Relaxed structures: BaSn2PAs

In BaSn2PAs, every Sn atom was replaced by Mg, Cu, Cd or Hg. Each began in the structure of BaSn2PAs, and the atoms and the lattice relaxed within its symmetry.

BaMg2PAs (P4mm), unstable to distortion according to a learned potential, relaxed in r2SCAN (VASP):
{"group": "P4mm", "cell": {"a": 4.48, "c": 7.207}, "sites": [["As", "1a", 0, 0, 0.7931], ["Ba", "1b", 0.5, 0.5, 0.976], ["Mg", "2c", 0, 0.5, 0.5623], ["P", "1b", 0.5, 0.5, 0.4066]]}

BaMg2PAs (P4mm), unstable to distortion according to a learned potential, relaxed in PBEsol (VASP):
{"group": "P4mm", "cell": {"a": 4.456, "c": 7.135}, "sites": [["As", "1a", 0, 0, 0.799], ["Ba", "1b", 0.5, 0.5, 0.9732], ["Mg", "2c", 0, 0.5, 0.5627], ["P", "1b", 0.5, 0.5, 0.4026]]}

BaCu2PAs (P4mm), unstable to distortion according to a learned potential, relaxed in PBEsol (VASP):
{"group": "P4mm", "cell": {"a": 4.113, "c": 6.81}, "sites": [["As", "1a", 0, 0, 0.7727], ["Ba", "1b", 0.5, 0.5, 0.9709], ["Cu", "2c", 0, 0.5, 0.5662], ["P", "1b", 0.5, 0.5, 0.4241]]}

BaHg2PAs (P4mm), unstable to distortion according to a learned potential, relaxed in PBEsol (VASP):
{"group": "P4mm", "cell": {"a": 4.494, "c": 7.25}, "sites": [["As", "1a", 0, 0, 0.8301], ["Ba", "1b", 0.5, 0.5, 0.9525], ["Hg", "2c", 0, 0.5, 0.565], ["P", "1b", 0.5, 0.5, 0.3875]]}

BaHg2PAs (P4mm), held on the lattice of BaSn2PAs, relaxed in r2SCAN (VASP):
{"group": "P4mm", "cell": {"a": 5.156, "c": 6.414}, "sites": [["As", "1a", 0, 0, 0.7978], ["Ba", "1b", 0.5, 0.5, 0.9457], ["Hg", "2c", 0, 0.5, 0.5587], ["P", "1b", 0.5, 0.5, 0.4394]]}

BaHg2PAs (P4mm), held on the lattice of BaSn2PAs, relaxed in PBEsol (VASP):
{"group": "P4mm", "cell": {"a": 5.108, "c": 6.349}, "sites": [["As", "1a", 0, 0, 0.7937], ["Ba", "1b", 0.5, 0.5, 0.9448], ["Hg", "2c", 0, 0.5, 0.5612], ["P", "1b", 0.5, 0.5, 0.4393]]}
